Relaxed surfaces of Nb5B6 (Cmmm)

Miller indices refer to the conventional cell with roughly a = 3.1 Å, b = 22.9 Å, c = 3.3 Å. A slab's termination, or an adsorbate's site, needn't be the most stable one. Unless it was free, the lattice is the bulk crystal's, which may come from another functional.

A (010) slab (6 B and 5 Nb atoms), relaxed in RPBE with the first 6 atoms held:
11
Lattice="3.1725 0 0 0 3.3263 0 0 0 24.412" pbc="T T F"
Nb 0 0 6.195
B 1.586 1.663 6.903
B 0 1.663 7.819
Nb 1.586 0 8.768
B 0 1.663 9.67
B 1.586 1.663 10.635
Nb 0 0 11.372
Nb 1.586 1.663 13.245
B 0 0 14.042
B 1.586 0 14.995
Nb 0 1.663 15.758

A (010) slab with O added as an adsorbate (24 B, 20 Nb and 1 O atoms), relaxed in RPBE with the first 24 atoms held:
45
Lattice="0 6.6526 0 -6.345 -3.3263 0 0 0 24.412" pbc="T T F"
Nb -3.173 0 6.195
Nb 0 0 6.195
Nb -3.173 3.326 6.195
Nb 0 3.326 6.195
B -4.759 -1.663 6.903
B -4.759 1.663 6.903
B -1.586 1.663 6.903
B -1.586 4.989 6.903
B -3.173 -1.663 7.819
B -3.173 1.663 7.819
B 0 1.663 7.819
B 0 4.989 7.819
Nb -4.759 0 8.768
Nb -1.586 0 8.768
Nb -4.759 3.326 8.768
Nb -1.586 3.326 8.768
B -3.173 -1.663 9.67
B -3.173 1.663 9.67
B 0 1.663 9.67
B 0 4.989 9.67
B -4.759 -1.663 10.635
B -4.759 1.663 10.635
B -1.586 1.663 10.635
B -1.586 4.989 10.635
Nb -3.169 -0.001 11.375
Nb -0.004 0.001 11.375
Nb -3.169 3.328 11.375
Nb -0.004 3.325 11.375
Nb -4.759 -1.663 13.226
Nb -4.759 1.663 13.21
Nb -1.58 1.663 13.262
Nb -1.594 4.989 13.262
B -3.17 0.014 14.012
B -3.17 3.312 14.012
B -0.004 3.34 14.012
B -0.004 6.639 14.012
B -4.759 -0.035 14.927
B -4.759 3.362 14.927
B -1.587 0 15.041
B -1.587 3.326 15.041
Nb -0.004 1.663 15.695
Nb -3.17 4.99 15.695
Nb -6.18 1.663 15.866
Nb -3.34 1.663 15.867
O -4.759 1.663 17.267

A (010) slab with O added as an adsorbate (24 B, 20 Nb and 1 O atoms), relaxed in RPBE with the first 20 atoms held:
45
Lattice="0 6.6526 0 -6.345 -3.3263 0 0 0 24.412" pbc="T T F"
Nb -3.173 -1.663 6.148
Nb -3.173 1.663 6.148
Nb 0 1.663 6.148
Nb 0 4.989 6.148
B -4.759 0 6.913
B -1.586 0 6.913
B -4.759 3.326 6.913
B -1.586 3.326 6.913
B -3.173 0 7.864
B 0 0 7.864
B -3.173 3.326 7.864
B 0 3.326 7.864
Nb -4.759 -1.663 8.662
Nb -4.759 1.663 8.662
Nb -1.586 1.663 8.662
Nb -1.586 4.989 8.662
Nb -3.173 0 10.533
Nb 0 0 10.533
Nb -3.173 3.326 10.533
Nb 0 3.326 10.533
B -4.759 -1.663 11.27
B -4.759 1.663 11.27
B -1.586 1.661 11.263
B -1.586 4.992 11.263
B -6.34 -1.667 12.228
B -3.177 -1.659 12.228
B -6.34 1.667 12.228
B -3.177 1.659 12.228
Nb -4.75 0 13.148
Nb -1.586 0 13.129
Nb -4.768 3.326 13.148
Nb -1.586 3.326 13.128
B -6.335 -1.663 14.078
B -3.183 -1.663 14.078
B -6.335 1.663 14.078
B -3.183 1.663 14.078
B -1.586 1.722 14.927
B -1.586 4.93 14.927
B -4.759 -1.663 15.034
B -4.759 1.663 15.034
Nb -6.326 0 15.684
Nb -3.192 3.326 15.684
Nb -3.016 0 15.826
Nb -0.157 0 15.826
O -1.586 0 17.229

A (010) slab with O added as an adsorbate (24 B, 20 Nb and 1 O atoms), relaxed in RPBE with the first 24 atoms held:
45
Lattice="0 6.6526 0 -6.345 -3.3263 0 0 0 24.412" pbc="T T F"
Nb -3.173 0 6.195
Nb 0 0 6.195
Nb -3.173 3.326 6.195
Nb 0 3.326 6.195
B -4.759 -1.663 6.903
B -4.759 1.663 6.903
B -1.586 1.663 6.903
B -1.586 4.989 6.903
B -3.173 -1.663 7.819
B -3.173 1.663 7.819
B 0 1.663 7.819
B 0 4.989 7.819
Nb -4.759 0 8.768
Nb -1.586 0 8.768
Nb -4.759 3.326 8.768
Nb -1.586 3.326 8.768
B -3.173 -1.663 9.67
B -3.173 1.663 9.67
B 0 1.663 9.67
B 0 4.989 9.67
B -4.759 -1.663 10.635
B -4.759 1.663 10.635
B -1.586 1.663 10.635
B -1.586 4.989 10.635
Nb -3.173 0 11.376
Nb -3.173 3.326 11.376
Nb 0 3.331 11.366
Nb 0 6.648 11.366
Nb -4.766 -1.663 13.244
Nb -4.767 1.663 13.237
Nb -1.579 1.663 13.244
Nb -1.579 4.989 13.237
B -3.173 0 14
B -3.173 3.326 14
B 0 3.327 14.023
B 0 6.651 14.023
B -4.763 0.007 14.994
B -1.582 -0.007 14.994
B -4.763 3.319 14.994
B -1.582 3.334 14.994
Nb -3.195 -1.663 15.687
Nb -3.15 1.663 15.687
Nb 0 4.989 15.729
Nb 0 1.663 16.008
O 0 1.663 17.774
